Relaxed surfaces of BeMg2Si3P6 (I-42d)

Miller indices refer to the conventional cell with roughly a = 5.5 Å, c = 30.6 Å. A slab's termination, or an adsorbate's site, needn't be the most stable one. Unless it was free, the lattice is the bulk crystal's, which may come from another functional.

A (110) slab (6 Be, 12 Mg, 36 P and 18 Si atoms), relaxed in r2SCAN:
72
Lattice="7.7422 0 0 -3.8711 15.6243 0 0 0 24.3139" pbc="T T F"
P 4.002 3.781 6.791
P -0.01 8.832 6.911
P 3.987 14.724 7.184
P -0.148 4.063 7.319
Mg 1.914 2.569 7.442
P 3.82 9.016 7.363
P -0.225 14.476 7.374
Mg 1.996 13.358 7.621
Si 5.714 2.924 7.686
Be -1.824 7.987 7.833
Si 1.791 8.055 7.799
Si -2.15 13.484 7.792
P 5.847 1.139 8.998
Mg 3.91 5.08 8.985
P -2.058 11.617 8.961
Mg 0.023 10.225 9.051
Si 3.843 10.307 9.207
Si 0.048 5.163 9.268
Be -3.828 15.578 9.274
Si 0.01 15.602 9.286
P 1.869 6.498 9.363
P 5.954 6.493 9.376
P 2.039 11.646 9.398
P 1.95 1.159 9.488
P 3.89 8.965 11.046
P 0.129 3.841 11.105
Mg -1.899 12.992 11.123
Mg 5.813 2.464 11.16
P 3.759 3.878 11.243
Si 5.809 7.75 11.246
Be 1.974 7.762 11.226
Si 1.944 12.992 11.233
P 0.168 14.397 11.206
P 3.739 14.364 11.151
Si 1.955 2.54 11.262
P -0.002 8.968 11.261
P 1.933 1.156 13.053
Si 3.879 5.18 13.081
P 2.103 6.585 13.108
Si 0.019 10.352 13.052
P 1.824 11.69 13.071
Be 0.038 15.574 13.088
Si 3.873 15.562 13.068
Mg 0.036 5.18 13.191
P 5.675 6.552 13.163
Mg 3.877 10.277 13.154
P -1.806 11.653 13.209
P 5.826 1.153 13.268
P 0.015 8.971 14.826
P 3.975 3.834 14.916
P 4.018 14.305 14.938
Be -1.892 7.766 15.04
Si 1.946 7.79 15.028
Si -1.887 12.975 15.046
P -0.066 14.31 14.951
Si 5.778 2.495 15.107
Mg 1.958 2.413 15.263
P 3.912 8.951 15.316
Mg 1.974 12.892 15.329
P -0.122 3.805 15.353
Be 0.111 0.175 16.481
Si 3.726 0.243 16.515
Si -0.214 5.672 16.522
Si 3.778 10.736 16.628
Mg 3.932 5.546 16.693
P 1.711 6.664 16.94
Mg -0.021 10.382 16.872
P 5.755 1.204 16.951
P -2.083 11.875 16.995
P 5.923 6.912 17.13
P 1.926 1.019 17.403
P 2.067 11.593 17.523

A (106) slab (12 Be, 24 Mg, 72 P and 36 Si atoms), relaxed in r2SCAN:
144
Lattice="5.4746 0 0 0 45.3367 0 0 0 24.077" pbc="T T F"
P 3.946 30.46 6.647
P 3.673 3.948 7.017
P 4.482 41.822 6.999
P 3.691 15.201 7.061
P 4.174 26.032 7.122
P 3.793 18.902 7.19
P 4.17 34.003 7.199
P 4.122 37.595 7.159
P 4.566 0.572 7.318
Mg 2.963 28.188 7.292
Mg 3.017 39.879 7.334
P 4.209 7.564 7.353
P 4.4 11.8 7.374
P 4.128 22.524 7.583
Si 3.065 32.122 7.593
Mg 3.176 43.798 7.65
Mg 3.006 9.791 7.709
Si 3.033 35.804 7.779
Si 3.079 1.973 7.894
Si 2.934 5.844 7.859
Si 2.902 16.974 7.924
Be 3.013 24.417 7.916
Be 3.003 13.311 7.973
Si 2.98 20.728 8.105
Mg 5.331 30.229 8.79
Mg 5.413 3.682 8.878
P 1.163 35.818 8.887
P 1.139 39.689 8.938
Si 5.304 26.298 8.982
Si 5.438 37.778 8.971
Si 5.364 41.618 8.987
P 1.191 5.844 9.133
Mg 5.293 15.051 9.059
P 1.199 24.466 9.127
P 1.211 28.127 9.072
P 1.401 32.217 9.067
Be 0.004 33.929 9.053
P 1.409 1.723 9.343
Si 5.405 7.728 9.274
Si 5.348 11.388 9.317
Mg 5.302 18.915 9.281
P 1.256 43.447 9.275
Be 5.438 45.275 9.313
P 1.225 9.54 9.439
P 1.361 13.112 9.44
Si 5.461 22.602 9.416
P 1.377 17.004 9.511
P 1.385 20.819 9.595
P 4.142 33.709 10.85
P 4.036 26.469 10.87
Si 2.629 28.22 10.87
P 3.94 30.085 10.924
Si 2.675 31.962 10.945
Mg 2.698 35.737 10.949
P 4.257 37.671 10.879
Mg 2.664 39.614 10.936
P 4.193 41.599 10.971
P 3.938 45.197 11.008
P 4.133 3.526 11.088
Mg 2.749 5.614 11.143
P 4.14 7.686 11.14
P 3.947 11.27 11.134
Si 2.678 43.293 11.062
Si 2.735 1.768 11.18
Be 2.655 9.412 11.22
P 3.885 15.046 11.204
Mg 2.666 24.4 11.158
Si 2.675 13.131 11.27
P 4.166 22.398 11.293
Si 2.648 16.927 11.368
P 3.93 18.794 11.4
Be 2.694 20.671 11.44
Be 5.432 30.05 12.637
P 1.193 31.927 12.677
Si 5.385 33.795 12.709
P 1.429 28.324 12.784
Si 5.412 37.59 12.807
Si 5.472 3.617 12.897
Mg 5.404 26.321 12.919
P 1.148 35.675 12.873
P 1.21 39.452 12.943
Be 5.392 41.309 12.857
P 1.402 43.035 12.937
Mg 0.012 45.107 12.934
P 1.396 1.859 12.989
Si 5.415 7.428 13.015
P 1.201 5.524 13.069
P 1.456 9.122 13.106
Mg 5.402 11.107 13.141
Mg 5.435 14.984 13.128
Si 5.413 18.759 13.132
P 1.52 13.051 13.198
P 1.404 17.012 13.227
P 1.203 20.636 13.153
Si 5.366 22.501 13.207
P 1.299 24.252 13.207
P 4.122 29.902 14.481
P 4.114 33.717 14.566
P 4.099 37.609 14.637
P 3.962 41.182 14.638
P 4.147 3.661 14.734
Si 2.724 28.119 14.661
Be 2.701 5.446 14.764
P 3.993 7.274 14.802
Mg 2.565 31.806 14.796
Si 2.61 39.333 14.76
Si 2.667 42.993 14.803
P 3.936 26.255 14.95
P 3.928 44.877 14.944
Be 2.742 16.793 15.024
P 4.138 18.504 15.01
P 3.948 22.594 15.005
Mg 2.555 35.67 15.018
Si 2.627 9.104 15.09
P 3.876 11.032 15.139
Si 2.701 12.943 15.106
Si 2.567 24.423 15.095
Mg 2.676 1.702 15.199
P 3.901 14.903 15.19
Mg 2.594 20.492 15.287
Si 0.243 29.993 15.972
Be 0.265 37.41 16.104
Si 0.342 3.411 16.183
Be 0.276 26.304 16.161
Si 0.165 33.747 16.153
Si 0.197 44.877 16.218
Si 0.296 14.918 16.298
Mg 0.439 6.923 16.427
Mg 0.268 40.93 16.368
Si 0.327 18.599 16.484
P 1.39 28.197 16.494
Mg 0.28 10.842 16.743
P 1.663 38.922 16.703
P 1.472 43.157 16.724
P 1.828 4.813 16.759
Mg 0.225 22.533 16.785
P 1.385 13.126 16.918
P 1.433 16.718 16.878
P 1.056 31.819 16.887
P 1.437 24.689 16.955
P 0.954 35.521 17.016
P 0.936 1.437 17.06
P 1.745 8.899 17.078
P 1.208 20.261 17.43

A (105) slab (6 Be, 12 Mg, 36 P and 18 Si atoms), relaxed in r2SCAN with the first 26 atoms held:
72
Lattice="5.4746 0 0 -2.7373 20.771 0 0 0 26.4379" pbc="T T F"
P -1.261 19.982 11.042
Mg 2.737 17.999 11.278
P -1.197 16.058 11.397
Mg 2.737 14.117 11.516
P -1.261 12.134 11.753
Si 2.737 10.415 11.912
P 3.99 8.548 12.239
P 4.106 4.884 12.298
Si 2.737 6.671 12.272
Mg 2.737 2.83 12.546
P 4.221 0.852 12.776
Be 0 19.898 12.941
Si 0 16.155 13.301
P 1.261 18.026 13.275
P 1.197 14.255 13.456
P 1.261 10.483 13.638
Si 0 12.354 13.611
Be 0 8.611 13.971
P 1.484 6.886 14.136
Mg 0 4.908 14.367
Si 0 1.067 14.64
P 1.369 2.854 14.615
P -1.484 19.962 14.673
Si 2.737 18.095 15
P -1.261 16.375 15.16
Mg 2.737 14.392 15.396
P -1.078 20.243 7.164
Mg 3.036 18.197 7.629
P -1.372 15.837 7.674
P 4.114 8.641 7.848
Mg 0.499 1.584 7.988
P -1.263 12.216 8.038
Si 3.044 14.064 8.413
P 4.327 4.275 8.505
Mg 3.074 6.46 8.596
Si 3.136 10.359 8.589
Si -0.122 19.887 9.097
P 1.145 17.985 9.233
P 4.018 0.87 9.282
Be 3.113 2.788 9.464
P 1.166 14.123 9.49
Si -0.036 16.084 9.456
Be 0.038 12.238 9.915
P 1.461 10.533 10.031
Mg -0.093 8.527 10.098
Si -0.074 4.686 10.425
P 1.352 6.468 10.417
P 1.217 2.789 10.492
Si 0.024 0.887 10.973
P -1.171 12.439 15.504
P 4.147 8.615 15.754
Mg 2.624 10.613 15.834
Si 2.781 6.816 16.025
P 4.044 1.272 16.44
P 3.998 4.96 16.353
Si 2.661 3.1 16.503
Mg -0.111 20.003 16.847
P 1.464 18.01 16.868
Be 0.055 16.296 17.014
Si 0.294 8.789 17.223
P 1.162 14.439 17.403
Be 0.354 5.062 17.539
Si -0.059 12.476 17.479
P 1.42 6.978 17.81
P 1.193 10.612 17.964
Mg 0.261 1.317 18.281
P 1.516 3.448 18.337
Si -2.327 18.194 18.316
Si 3.084 14.48 18.432
P -1.25 16.347 18.844
P -1.606 12.58 19.037
P -1.4 19.934 19.059

A (103) slab (6 Be, 12 Mg, 36 P and 18 Si atoms), relaxed in r2SCAN with the first 34 atoms held:
72
Lattice="5.4746 0 0 -2.7373 17.6508 0 0 0 30.0695" pbc="T T F"
P 1.477 9.648 11.388
Be 2.737 1.821 12.043
Mg 2.737 13.518 12.006
Mg 0 7.775 12.08
P 4.221 0.183 12.606
P 1.54 5.916 12.649
P -1.253 11.649 12.692
Mg 0 4.056 13.218
Be 2.737 10.01 13.255
Mg 0 15.964 13.292
P 1.477 2.183 13.91
P 3.998 8.267 14.015
P 1.369 14.024 14.012
Si 0 0.548 14.466
Si 2.737 6.454 14.478
Si 0 12.292 14.454
P 1.253 10.476 14.923
P 3.934 4.642 15.072
P -1.484 16.459 15.22
Si 2.737 2.83 15.666
Si 0 8.736 15.678
Si 2.737 14.643 15.689
P 3.998 1.017 16.128
P -1.369 12.911 16.131
P 1.477 7.101 16.234
Mg 0 5.228 16.926
Mg 2.737 10.971 16.852
Be 0 16.925 16.889
P 1.54 3.369 17.495
P -1.253 9.102 17.538
P 1.484 15.286 17.452
Mg 0 1.509 18.063
Be 2.737 7.463 18.101
Mg 0 13.417 18.138
P -1.029 13.93 7.794
Mg 2.602 15.417 7.847
Mg 2.94 2.699 8.961
P 1.326 4.738 9.035
Be 3.171 12.601 8.972
P -1.251 10.695 9.093
P 1.148 16.835 9.122
Si -0.048 14.909 9.557
Si -0.053 3.058 9.685
P 4.008 7.081 9.98
Si 3.136 9.043 10.098
P 1.295 13.071 10.061
P 1.279 1.357 10.39
Si 2.648 5.362 10.758
Si 0.064 11.319 10.804
Si 2.716 17.207 10.775
P -1.395 15.472 11.291
P 3.922 3.599 11.405
P 1.42 11.432 18.775
P -1.224 17.29 18.77
P 3.925 5.746 18.901
Si 2.713 15.707 19.226
Si 0.042 9.753 19.318
Si 2.708 3.85 19.37
P 1.417 8.031 19.9
P 3.924 2.042 20.022
Si 0.304 6.14 19.993
P -1.718 13.949 20.183
Si 2.664 0.251 20.64
Si 2.588 11.99 20.595
P 1.224 16.022 20.924
Be 0.188 14.098 21.049
P 1.422 4.568 21.061
P -0.936 10.732 21.272
Mg 0.314 2.366 21.626
P 0.695 12.234 21.956
Mg -2.114 16.133 22.127
P 1.755 0.57 22.607

A (107) slab (6 Be, 12 Mg, 36 P and 18 Si atoms), relaxed in r2SCAN with the first 27 atoms held:
72
Lattice="5.4746 0 0 -2.7373 24.7237 0 0 0 24.4306" pbc="T T F"
Si 2.737 6.817 10.351
P 3.99 8.672 10.632
Si 2.737 10.568 10.62
P -1.261 12.29 10.749
Mg 2.737 14.285 10.846
P -1.197 16.219 11.052
Mg 2.737 18.152 11.258
P -1.261 20.147 11.355
Si 2.737 21.869 11.485
P -1.484 23.765 11.473
Si 0 0.896 11.753
P 1.369 2.663 12.025
Mg 0 4.73 12.123
P 1.484 6.718 12.225
Be 0 8.447 12.35
P 1.261 10.348 12.333
Si 0 12.197 12.618
P 1.197 14.097 12.782
Si 0 15.997 12.946
P 1.261 17.846 13.231
Be 0 19.748 13.214
P 1.484 21.476 13.339
Mg 0 23.464 13.441
P 4.106 0.808 13.538
Si 2.737 2.574 13.811
P 3.99 4.43 14.091
Si 2.737 6.325 14.079
P -1.445 16.151 7.303
P -0.978 20.446 7.382
P 3.472 12.241 7.558
Mg 2.997 18.499 7.597
P 1.042 3.283 7.809
Si 2.865 14.361 7.847
P -0.914 24.583 7.824
Mg -2.267 22.423 8.087
P 1.556 6.834 8.417
Si 0.368 1.248 8.494
P 1.751 11.186 8.659
Si 0.257 5.073 8.774
Mg 0.355 8.985 8.871
P 0.986 14.412 8.906
Be -0.086 12.498 8.971
Si -0.091 16.39 9.124
P 1.152 18.259 9.232
Si -0.088 20.205 9.37
P 1.288 22.036 9.696
Mg 2.611 2.895 9.836
Be 0.006 23.866 9.801
P 4.162 0.949 9.906
P 4.007 4.988 10.091
P 4.152 8.119 14.107
P -1.289 11.958 14.433
Mg 2.623 10.045 14.46
P -1.303 15.866 14.77
Mg 2.613 13.919 14.921
P -1.439 19.462 14.939
Si 2.695 17.604 14.998
Be 0.371 4.34 15.255
Si 2.794 21.305 15.252
Si 0.326 8.096 15.547
Mg -0.006 0.546 15.633
P -1.367 23.145 15.588
P 1.51 2.609 15.68
P 1.415 6.208 15.891
Si 0.247 11.872 16.009
Be 0.356 15.564 16.195
Si 0.678 23.167 16.414
P 1.141 9.868 16.561
Mg 0.327 19.05 16.652
P 1.744 17.023 16.9
P 1.068 13.585 16.951
P 1.507 21.224 17.067
